Relaxed point defects in Te2Zn2Se3La6O6 (Imm2)

Each is one defect in a periodic cell, named by the atoms that it adds and removes. Nearby atoms may have rearranged, and its site needn't be the most stable one. Unless it was free, the lattice is the bulk crystal's, which may come from another functional.

As in place of one Se atom (AsLa30O30Se14Te10Zn10, charge +1), loosely relaxed in r2SCAN:
95
Lattice="-8.1627 -4.0815 0 -4.0814 8.1631 0 -2.0407 -2.0408 -25.0701" pbc="T T T"
Te -6.109 -2.019 -25.053
Te -2.05 -2.02 -25.055
Te -10.196 2.022 -25.055
Te -6.142 2.025 -25.062
Zn -10.204 4.089 -23.459
Zn -6.124 4.075 -23.459
Zn -10.205 -4.074 -23.441
Zn -10.197 -0.021 -23.444
Zn -6.127 0.008 -23.424
Se -8.156 -4.077 -22.004
Se -12.246 -0.004 -22.006
Se -8.169 -0.012 -21.983
Se -4.079 0.007 -21.99
Se -8.162 4.083 -22.001
La -10.204 -2.042 -20.229
La -6.122 -2.041 -20.228
La -10.204 2.042 -20.231
La -6.124 2.041 -20.229
La -6.122 6.121 -20.232
O -10.203 -4.083 -19.035
O -8.163 -2.042 -19.003
O -4.08 -2.041 -19.004
O -10.206 0.001 -19.035
O -6.123 0 -19.032
O -12.244 2.041 -19.007
O -8.165 2.041 -19.004
O -4.082 2.042 -19.003
O -10.203 4.081 -19.033
O -6.122 4.082 -19.034
La -8.164 -4.083 -17.806
La -12.245 0.001 -17.804
La -8.165 -0.001 -17.806
La -4.08 0 -17.807
La -8.161 4.081 -17.805
Te -10.205 -2.041 -15.699
Te -6.119 -2.039 -15.69
Te -10.201 2.04 -15.697
Te -6.12 2.033 -15.694
Te -6.128 6.119 -15.691
La -8.163 -4.083 -13.594
La -8.166 -0.002 -13.595
La -4.077 0.003 -13.594
La -8.161 4.078 -13.596
La -4.077 4.082 -13.595
O -8.159 -2.042 -12.384
O -4.082 -2.042 -12.392
O -10.202 0 -12.38
O -6.121 -0.002 -12.388
O -2.039 -0.003 -12.38
O -12.246 2.04 -12.382
O -8.159 2.039 -12.386
O -4.08 2.042 -12.385
O -10.202 4.086 -12.387
O -6.12 4.078 -12.384
La -10.201 -2.042 -11.178
La -6.118 -2.038 -11.166
La -10.2 2.046 -11.18
La -6.119 2.036 -11.171
La -6.128 6.118 -11.173
Se -8.172 -4.086 -9.22
Se -8.182 -0.005 -9.213
Se -4.071 0.007 -9.21
Se -8.168 4.066 -9.216
Se -4.07 4.085 -9.237
La -6.118 -2.038 -7.295
La -10.216 2.039 -7.284
La -6.133 2.037 -7.302
La -2.039 2.052 -7.296
La -6.13 6.117 -7.287
O -8.157 -2.03 -6.072
O -4.086 -2.041 -6.073
O -2.042 0.012 -6.07
O -8.173 2.028 -6.071
O -4.085 2.039 -6.091
O -6.131 4.067 -6.063
O -4.089 6.121 -6.078
O -10.205 -0.001 -6.045
O -6.124 0.001 -6.049
O -10.208 4.084 -6.05
La -8.174 -4.073 -4.876
La -8.164 0.001 -4.854
La -4.077 0.014 -4.869
La -8.161 4.069 -4.874
La -4.092 4.067 -4.875
Se -6.158 2.021 -3.075
Se -2.009 2.056 -3.074
Se -5.986 -2.043 -3.032
Se -10.345 2.043 -3.031
As -6.131 6.122 -3.023
Zn -6.135 4.134 -1.653
Zn -2.037 -0.053 -1.647
Zn -10.219 -0.025 -1.611
Zn -6.103 0.023 -1.607
Zn -10.204 4.083 -1.594
Te -8.163 -0.007 -0.01

As in place of one Se atom (AsLa30O30Se14Te10Zn10, atomic moments summing to 0.5 μB), loosely relaxed in r2SCAN:
95
Lattice="-8.1627 -4.0815 0 -4.0814 8.1631 0 -2.0407 -2.0408 -25.0701" pbc="T T T"
Te -6.112 -2.033 -25.067
Te -2.045 -2.031 -25.065
Te -10.202 2.034 -25.063
Zn -10.208 -4.081 -23.459
Zn -10.202 -0.007 -23.462
Zn -6.126 0.001 -23.46
Zn -10.205 4.088 -23.465
Zn -6.124 4.076 -23.468
Se -8.162 -4.079 -21.995
Se -12.247 0 -21.995
Se -8.166 -0.01 -21.985
Se -4.086 0.004 -21.987
Se -8.162 4.082 -21.986
La -10.205 -2.042 -20.233
La -6.122 -2.043 -20.232
La -10.203 2.042 -20.235
La -6.122 2.04 -20.233
La -6.125 6.121 -20.235
O -10.204 -4.083 -19.03
O -8.164 -2.043 -18.999
O -4.082 -2.042 -18.998
O -10.205 0 -19.031
O -6.123 -0.001 -19.029
O -12.245 2.04 -19.003
O -8.164 2.04 -18.999
O -4.082 2.041 -18.998
O -10.204 4.08 -19.028
O -6.123 4.081 -19.03
La -8.164 -4.083 -17.802
La -12.245 0.001 -17.803
La -8.164 -0.001 -17.803
La -4.081 -0.001 -17.803
La -8.163 4.08 -17.804
Te -10.207 -2.039 -15.69
Te -6.121 -2.039 -15.693
Te -10.2 2.037 -15.694
Te -6.12 2.036 -15.69
Te -6.126 6.12 -15.697
La -8.161 -4.084 -13.602
La -8.162 -0.001 -13.6
La -4.077 -0.003 -13.599
La -8.162 4.082 -13.6
La -4.081 4.084 -13.601
O -8.163 -2.042 -12.391
O -4.08 -2.043 -12.386
O -10.203 -0.001 -12.388
O -6.12 0 -12.389
O -2.038 -0.001 -12.384
O -12.242 2.041 -12.387
O -8.16 2.041 -12.39
O -4.08 2.041 -12.392
O -10.203 4.081 -12.385
O -6.121 4.08 -12.385
La -10.203 -2.04 -11.174
La -6.123 -2.038 -11.173
La -10.2 2.038 -11.174
La -6.119 2.039 -11.173
La -6.12 6.121 -11.172
Se -8.161 -4.08 -9.219
Se -8.165 -0.002 -9.211
Se -4.085 -0.004 -9.212
Se -8.166 4.077 -9.215
Se -4.078 4.082 -9.218
La -6.12 -2.039 -7.276
La -10.213 2.041 -7.278
La -6.13 2.034 -7.282
La -2.039 2.048 -7.282
La -6.125 6.123 -7.275
O -8.16 -2.03 -6.074
O -4.085 -2.041 -6.071
O -2.04 0.012 -6.064
O -8.172 2.03 -6.074
O -4.084 2.041 -6.091
O -10.206 4.081 -6.052
O -6.13 4.07 -6.063
O -4.084 6.122 -6.072
O -10.206 0.003 -6.05
O -6.126 -0.002 -6.049
La -8.168 -4.067 -4.852
La -4.079 0.019 -4.851
La -8.164 4.067 -4.85
La -4.09 4.064 -4.854
La -8.166 0 -4.834
Se -6.035 -2.04 -3.07
Se -10.295 2.041 -3.07
Se -6.144 2.019 -3.088
Se -2.028 2.059 -3.084
As -6.128 6.121 -3.052
Zn -2.036 -0.058 -1.635
Zn -10.209 -0.017 -1.605
Zn -6.112 0.016 -1.603
Zn -10.205 4.084 -1.601
Zn -6.135 4.132 -1.64
Te -8.161 -0.004 -0.004
Te -4.095 4.072 -0.004
